Relaxed crystal structures

PuZrN2 (I41/amd), relaxed in r2SCAN:
{"group": "I4_1/amd", "origin": 2, "cell": {"a": 4.768, "c": 9.488}, "sites": [["Pu", "4a", 0, 0.75, 0.125], ["Zr", "4b", 0, 0.25, 0.375], ["N", "8e", 0, 0.25, 0.1332]]}

PuNbC2 (I41/amd), relaxed in r2SCAN:
{"group": "I4_1/amd", "origin": 2, "cell": {"a": 4.73, "c": 9.512}, "sites": [["Pu", "4a", 0, 0.75, 0.125], ["Nb", "4b", 0, 0.25, 0.375], ["C", "8e", 0, 0.25, 0.1377]]}
